Relaxed structures from a DFT study of an O vacancy holding one H in amorphous Ga-Zn oxide (Ga:Zn = 5:1)

They can include metastable forms and reference structures, such as a clean host or a free molecule. Learned potentials proposed many of the starting structures, and made any amorphous part.

A periodic cell (Ga60HO101Zn12, charge +1), relaxed in HSE06:
174
Lattice="12.8299 0 0 0 12.8299 0 0 0 12.8299" pbc="T T T"
O 12.211 6.925 0.007
Ga 1.253 7.542 0.027
O 9.575 8.568 0.088
O 10.007 4.88 0.156
O 0.079 9.4 0.168
O 0.218 12.203 0.201
Ga 5.515 6.647 0.375
O 2.756 3.001 0.451
O 12.785 4.175 0.476
Ga 11.296 8.494 0.522
O 11.696 1.568 0.694
O 4.747 4.973 0.801
Ga 8.551 3.974 0.869
O 4.221 7.817 0.855
H 1.683 12.656 0.885
Ga 7.278 1.215 0.976
O 8.867 2.184 1.04
Ga 2.914 4.814 0.978
Ga 11.591 5.466 0.984
O 5.618 11.217 1.126
Ga 8.927 11.379 1.197
Ga 3.834 11.648 1.206
O 2.531 0.14 1.313
Ga 8.402 8.196 1.418
O 2.948 10.052 1.419
Ga 11.608 12.665 1.372
O 5.91 2.399 1.461
O 6.941 7 1.509
Ga 12.398 2.833 1.741
Ga 2.61 1.892 1.864
O 1.562 7.762 1.867
Zn 1.036 9.678 1.959
O 7.689 12.572 2.004
O 8.03 9.892 2.117
O 10.476 11.39 2.265
O 11.401 8.694 2.36
O 9.188 6.883 2.543
O 8.142 4.292 2.649
Zn 3.829 8.536 2.581
O 1.037 2.271 2.749
O 2.214 4.999 2.692
O 12.07 6.016 2.728
Ga 6.631 10.988 2.741
O 11.192 3.544 2.965
Ga 1.076 6.431 3.021
Zn 6.164 3.396 3.073
Ga 7.498 6.09 3.126
O 12.11 0.415 3.159
O 3.722 2.342 3.212
O 4.409 12.286 3.314
Ga 10.693 7.396 3.44
O 0.075 10.449 3.427
Zn 9.371 2.997 3.583
O 5.39 9.711 3.593
Ga 11.042 10.219 3.594
O 6.013 5.112 3.815
O 6.343 1.756 4.12
Zn 2.467 3.645 4.123
O 2.783 9.732 4.138
Ga 4.623 1.078 4.187
O 9.311 1.153 4.19
Ga 0.699 1.108 4.309
O 4.262 7.322 4.34
Ga 10.884 0.298 4.531
Ga 11.396 4.638 4.458
O 10.057 8.89 4.514
Ga 4.218 10.895 4.507
O 7.043 11.691 4.479
Ga 7.639 0.593 4.598
O 7.315 7.319 4.56
O 1.375 7.063 4.7
Ga 1.249 10.755 4.734
O 1.787 12.486 4.791
O 10.83 6.347 4.938
Ga 5.792 8.438 4.975
Ga 4.834 5.691 5.053
O 10.838 11.41 5.206
O 1.626 2.382 5.399
O 9.96 3.808 5.359
O 0.133 4.679 5.425
Ga 2.743 8.296 5.424
O 3.751 4.289 5.484
Ga 8.577 8.399 5.498
O 12.157 1.072 5.649
O 7.1 9.401 5.888
O 4.155 1.297 5.975
O 1.267 9.616 6.147
Ga 1.088 6.14 6.349
O 4.171 11.367 6.264
O 4.462 8.789 6.356
Ga 7.199 11.277 6.35
O 7.48 0.369 6.477
Zn 2.813 12.802 6.533
Ga 4.38 2.979 6.625
Ga 0.666 3.334 6.614
Ga 10.873 6.749 6.706
O 6.258 3.196 6.881
O 5.38 6.055 6.879
O 2.534 7.19 6.915
O 9.374 7.722 7.032
Ga 9.573 4.054 7.143
Ga 10.51 11.227 7.053
O 12.593 7.253 7.193
O 8.803 10.663 7.158
Ga 12.529 0.617 7.441
Ga 0.259 9.015 7.517
Ga 7.373 1.818 7.594
O 1.453 4.716 7.579
O 8.242 5.341 7.618
O 1.239 12.419 7.699
Ga 6.503 4.839 7.751
O 10.896 5.222 7.767
Ga 4.163 7.186 7.811
Ga 4.597 10.174 7.77
O 9.065 2.471 7.936
O 11.488 9.878 7.936
O 12.744 2.376 7.957
O 6.35 10.785 7.997
O 10.943 12.751 7.973
O 3.83 3.272 8.387
Ga 7.81 9.748 8.515
Ga 8.86 6.8 8.784
O 4.51 8.625 8.922
Ga 2.62 4.625 9.012
O 7.428 7.996 9.005
O 1.272 9.347 8.992
Ga 1.69 11.161 9.026
O 3.54 11.275 8.997
O 6.435 1.503 9.17
Zn 11.973 6.143 9.28
O 3.459 6.206 9.275
Zn 10.11 1.303 9.399
O 10.541 7.501 9.431
O 6.198 4.322 9.491
Ga 10.687 9.308 9.569
Ga 5.032 2.63 9.72
Zn 12.629 2.87 9.825
O 9.045 10.096 9.817
Zn 2.213 7.705 9.908
O 0.77 6.407 10.223
O 8.87 0.025 10.25
O 3.789 1.11 10.305
O 8.802 5.565 10.329
Zn 5.847 8.107 10.265
O 1.702 3.696 10.431
O 11.989 1.201 10.497
Ga 4.165 12.156 10.534
Ga 7.142 0.5 10.582
O 11.839 4.533 10.589
O 1.027 11.746 10.63
O 5.998 11.864 10.7
O 9.642 2.68 10.89
Ga 7.074 5.176 10.867
O 11.216 10.396 10.997
Ga 10.059 4.414 11.111
Ga 9.488 11.365 11.2
O 4.431 3.281 11.341
Ga 2.673 2.24 11.432
O 6.074 6.581 11.449
Ga 0.636 0.673 11.487
Ga 0.689 5.01 11.488
O 2.299 8.52 11.686
O 5.458 9.259 11.781
Ga 0.005 10.784 11.806
O 6.672 1.34 12.098
O 3.689 11.303 12.117
Ga 6.262 10.821 12.222
Zn 10.128 1.544 12.351
O 8.073 10.957 12.381
O 7.179 4.234 12.463
Ga 3.728 9.301 12.536
O 1.967 5.806 12.601
Ga 5.513 3.39 12.807
O 10.134 12.366 12.786

A periodic cell (Ga60HO101Zn12, charge +1), relaxed in r2SCAN:
174
Lattice="12.8299 0 0 0 12.8299 0 0 0 12.8299" pbc="T T T"
O 12.159 6.724 0.024
Ga 1.174 7.544 0.014
O 9.994 4.891 0.266
Ga 5.505 6.632 0.43
Ga 11.239 8.347 0.386
O 2.688 3.065 0.456
O 12.776 4.041 0.488
O 11.789 1.414 0.647
O 4.742 4.926 0.705
O 0.175 11.551 0.7
O 3.188 0.515 0.796
O 4.211 7.806 0.935
Ga 8.536 4.006 0.967
Ga 2.914 4.87 0.996
Ga 7.251 1.242 1.141
Ga 11.602 5.315 1.126
Ga 3.723 11.684 1.132
O 5.533 11.169 1.164
Ga 8.906 11.386 1.219
O 8.86 2.21 1.286
Ga 8.391 8.178 1.38
Ga 11.663 12.556 1.43
O 2.887 10.089 1.513
O 5.906 2.453 1.571
O 6.921 6.992 1.552
Ga 12.498 2.648 1.75
O 1.461 7.884 1.835
Zn 0.898 9.921 1.763
Ga 2.821 1.857 1.876
O 7.635 12.547 2.05
O 8.012 9.88 2.081
O 11.311 8.745 2.223
O 10.378 11.504 2.411
O 9.19 6.876 2.507
Zn 3.733 8.633 2.622
O 8.133 4.325 2.743
O 2.211 5.067 2.705
O 1.177 2.179 2.758
O 11.229 3.584 2.803
O 12.093 6.047 2.795
Ga 6.592 10.958 2.756
Ga 1.106 6.547 3.018
O 12.137 0.468 3.179
Zn 6.1 3.414 3.193
Ga 7.504 6.105 3.173
O 3.766 2.461 3.324
Ga 10.679 7.447 3.387
Zn 9.405 2.964 3.546
O 0.052 10.348 3.494
O 4.385 12.345 3.459
O 5.389 9.711 3.63
Ga 11.025 10.22 3.589
O 5.966 5.147 3.852
Zn 2.329 3.651 4.131
O 9.286 1.149 4.231
O 6.344 1.772 4.225
O 2.813 9.769 4.233
Ga 4.603 1.127 4.301
Ga 11.411 4.711 4.323
O 4.229 7.344 4.336
Ga 0.711 1.072 4.386
Ga 10.844 0.244 4.473
O 10.046 8.902 4.491
O 7.096 11.637 4.51
Ga 7.621 0.558 4.635
O 7.341 7.346 4.573
Ga 4.263 10.914 4.59
O 1.374 7.147 4.711
Ga 1.234 10.703 4.777
O 10.727 6.362 4.892
O 1.751 12.447 4.938
Ga 4.723 5.694 5.037
Ga 5.776 8.405 4.986
O 10.874 11.387 5.211
O 10.063 3.792 5.289
O 0.155 4.746 5.301
O 1.488 2.417 5.48
O 3.588 4.352 5.534
Ga 2.763 8.301 5.489
Ga 8.577 8.459 5.524
O 12.065 1.075 5.636
O 7.039 9.364 5.97
O 4.063 1.339 6.074
Ga 1.117 6.1 6.305
O 1.341 9.626 6.271
O 4.452 8.773 6.387
Ga 7.169 11.251 6.409
O 4.39 11.374 6.362
O 7.408 0.348 6.531
Ga 0.383 3.379 6.577
Ga 10.87 6.795 6.633
Zn 2.898 12.683 6.608
Ga 4.176 3.046 6.7
O 5.407 6.064 6.813
O 2.589 7.062 6.907
O 6.09 3.221 7.001
Ga 10.538 11.201 7.042
Ga 9.811 3.948 7.131
O 12.604 7.207 7.121
O 9.428 7.818 7.056
O 8.837 10.578 7.079
Ga 11.932 1.097 7.454
O 11.619 2.994 7.529
O 8.359 5.298 7.487
Ga 0.23 8.938 7.516
Ga 7.24 1.817 7.595
O 1.274 4.637 7.601
Ga 6.628 4.922 7.606
Ga 4.742 10.057 7.818
O 10.751 5.454 7.917
Ga 4.183 7.048 7.86
O 8.905 2.518 7.991
O 11.553 9.906 7.977
O 1.654 12.103 7.976
O 10.754 12.728 8.007
O 6.448 10.731 8.13
O 3.683 3.288 8.49
Ga 7.918 9.626 8.477
O 0.553 1.642 8.594
Ga 9.056 6.704 8.735
O 4.629 8.473 8.928
O 7.562 7.884 9.031
O 1.272 8.932 9.038
Ga 2.306 4.647 9.146
Ga 1.905 10.61 9.107
O 6.308 1.614 9.231
O 3.706 10.971 9.203
O 3.508 6.032 9.299
Zn 12.038 6.164 9.31
O 6.294 4.585 9.442
Ga 1.434 0.351 9.478
Zn 9.722 1.56 9.538
Ga 5.2 3.097 9.537
O 10.682 7.57 9.54
Zn 12.152 2.883 9.566
Ga 10.742 9.383 9.641
O 9.067 10.138 9.803
H 11.337 1.496 10.037
Zn 2.319 7.45 10.008
O 0.949 5.976 10.074
O 8.679 0.104 10.281
O 8.894 5.571 10.341
Zn 5.977 8.121 10.277
O 2.936 0.81 10.519
O 1.013 11.596 10.472
O 1.694 3.502 10.63
O 11.791 4.464 10.621
Ga 6.989 0.646 10.694
Ga 3.991 12.029 10.698
Ga 7.176 5.32 10.92
O 11.188 10.632 10.965
O 5.798 12.094 10.969
O 9.469 2.726 11.202
Ga 9.421 11.449 11.173
O 4.608 3.04 11.282
Ga 10.051 4.436 11.257
O 6.093 6.631 11.508
Ga 2.89 2.392 11.561
Ga 0.633 4.796 11.625
O 2.379 8.371 11.671
O 5.487 9.266 11.769
Ga 12.806 10.859 11.846
O 3.489 11.07 12.135
O 6.748 1.562 12.23
Ga 6.241 10.82 12.298
O 8.038 11.001 12.378
O 7.227 4.322 12.502
Zn 10.044 1.548 12.599
O 1.905 5.791 12.611
O 12.828 9.131 12.59
Ga 3.743 9.213 12.562
Ga 5.664 3.317 12.803
O 9.503 8.493 12.809
O 10.086 12.377 12.825

A periodic cell (Ga60HO101Zn12, charge +1), relaxed in HSE06:
174
Lattice="12.8299 0 0 0 12.8299 0 0 0 12.8299" pbc="T T T"
O 12.155 6.729 0.021
Ga 1.166 7.536 0.018
O 9.997 4.888 0.275
O 2.692 3.051 0.45
Ga 5.506 6.63 0.429
Ga 11.24 8.346 0.396
O 12.766 4.032 0.483
O 11.781 1.405 0.665
O 4.732 4.929 0.685
O 0.162 11.548 0.696
O 3.176 0.495 0.808
O 4.225 7.812 0.935
Ga 8.537 4.006 0.97
Ga 2.909 4.855 0.99
Ga 7.251 1.248 1.137
Ga 11.611 5.319 1.117
Ga 3.716 11.669 1.117
O 5.526 11.168 1.165
Ga 8.899 11.387 1.213
O 8.854 2.214 1.281
Ga 8.385 8.182 1.387
Ga 11.661 12.551 1.441
O 6.922 6.988 1.55
O 2.886 10.08 1.506
O 5.919 2.466 1.569
Ga 12.49 2.647 1.752
O 1.448 7.87 1.829
Zn 0.893 9.911 1.761
Ga 2.802 1.841 1.871
O 7.628 12.547 2.032
O 7.999 9.886 2.073
O 11.316 8.737 2.229
O 10.377 11.488 2.394
O 9.178 6.889 2.519
Zn 3.77 8.653 2.62
O 1.163 2.156 2.746
O 8.137 4.329 2.743
O 2.204 5.056 2.694
O 11.239 3.576 2.821
O 12.092 6.039 2.786
Ga 6.59 10.969 2.756
Ga 1.107 6.538 3.014
O 12.123 0.456 3.192
Zn 6.133 3.414 3.198
Ga 7.498 6.11 3.173
O 3.752 2.438 3.312
Ga 10.673 7.45 3.386
O 0.049 10.348 3.495
O 4.395 12.345 3.484
Zn 9.418 2.97 3.56
O 5.393 9.719 3.636
Ga 11.024 10.222 3.587
O 5.971 5.149 3.851
Zn 2.351 3.642 4.128
O 9.281 1.15 4.24
O 6.339 1.776 4.238
O 2.821 9.773 4.235
Ga 4.599 1.133 4.304
Ga 11.416 4.72 4.322
O 4.245 7.344 4.343
Ga 0.7 1.067 4.386
Ga 10.839 0.247 4.489
O 10.038 8.905 4.48
O 7.097 11.65 4.51
Ga 7.617 0.567 4.647
O 7.335 7.344 4.579
Ga 4.267 10.915 4.603
O 1.395 7.135 4.702
Ga 1.239 10.7 4.769
O 10.747 6.374 4.888
O 1.737 12.445 4.941
Ga 4.739 5.697 5.041
Ga 5.782 8.413 4.989
O 10.858 11.386 5.206
O 10.064 3.815 5.294
O 0.147 4.763 5.31
O 1.461 2.429 5.46
O 3.615 4.344 5.526
Ga 2.774 8.299 5.477
Ga 8.579 8.45 5.516
O 12.065 1.062 5.646
O 7.055 9.373 5.954
O 4.051 1.353 6.072
Ga 1.12 6.11 6.303
O 1.334 9.618 6.253
O 4.459 8.78 6.378
Ga 7.187 11.25 6.402
O 4.375 11.37 6.371
O 7.406 0.353 6.535
Ga 0.38 3.394 6.569
Ga 10.875 6.795 6.631
Zn 2.892 12.684 6.604
Ga 4.189 3.051 6.706
O 5.408 6.058 6.822
O 2.598 7.066 6.895
O 6.098 3.226 7.016
O 9.428 7.808 7.043
Ga 10.543 11.197 7.037
Ga 9.81 3.956 7.131
O 12.606 7.215 7.111
O 8.842 10.582 7.085
Ga 11.933 1.098 7.463
O 11.63 2.993 7.525
O 8.36 5.302 7.509
Ga 0.234 8.941 7.507
Ga 7.242 1.818 7.6
O 1.289 4.638 7.59
Ga 6.631 4.926 7.619
Ga 4.746 10.059 7.814
O 10.757 5.452 7.906
Ga 4.182 7.052 7.856
O 8.904 2.525 7.982
O 11.555 9.902 7.971
O 1.665 12.104 7.995
O 10.765 12.718 7.995
O 6.453 10.729 8.113
O 3.699 3.299 8.492
Ga 7.921 9.638 8.477
O 0.542 1.627 8.615
Ga 9.055 6.717 8.737
O 4.648 8.472 8.91
O 7.576 7.902 9.034
O 1.279 8.94 9.022
Ga 2.308 4.652 9.139
Ga 1.909 10.613 9.116
O 6.315 1.621 9.236
O 3.707 10.963 9.209
O 3.496 6.043 9.288
Zn 12.024 6.163 9.317
Ga 1.427 0.343 9.492
Zn 9.695 1.572 9.545
Ga 5.209 3.102 9.541
O 6.299 4.589 9.452
O 10.677 7.579 9.526
Zn 12.143 2.887 9.56
Ga 10.739 9.391 9.632
O 9.07 10.148 9.799
H 11.323 1.487 10.007
Zn 2.296 7.447 10.007
O 0.942 5.966 10.07
O 8.667 0.108 10.292
O 8.9 5.577 10.349
Zn 5.979 8.123 10.278
O 2.927 0.802 10.532
O 1.009 11.588 10.479
O 1.71 3.509 10.626
O 11.79 4.464 10.626
Ga 6.978 0.644 10.7
Ga 3.987 12.022 10.7
Ga 7.186 5.324 10.926
O 11.184 10.628 10.961
O 5.788 12.1 10.982
O 9.485 2.735 11.21
Ga 9.416 11.451 11.175
O 4.615 3.03 11.282
Ga 10.053 4.443 11.268
O 6.106 6.635 11.513
Ga 2.896 2.394 11.552
Ga 0.637 4.788 11.617
O 2.377 8.351 11.68
O 5.479 9.273 11.766
Ga 12.793 10.856 11.848
O 3.487 11.057 12.129
O 6.746 1.564 12.23
Ga 6.237 10.818 12.303
O 8.033 10.992 12.374
O 7.231 4.322 12.503
Zn 10.044 1.543 12.607
O 1.889 5.779 12.619
O 12.822 9.131 12.594
Ga 3.739 9.202 12.559
Ga 5.667 3.322 12.803
O 9.506 8.482 12.826
O 10.075 12.372 12.819
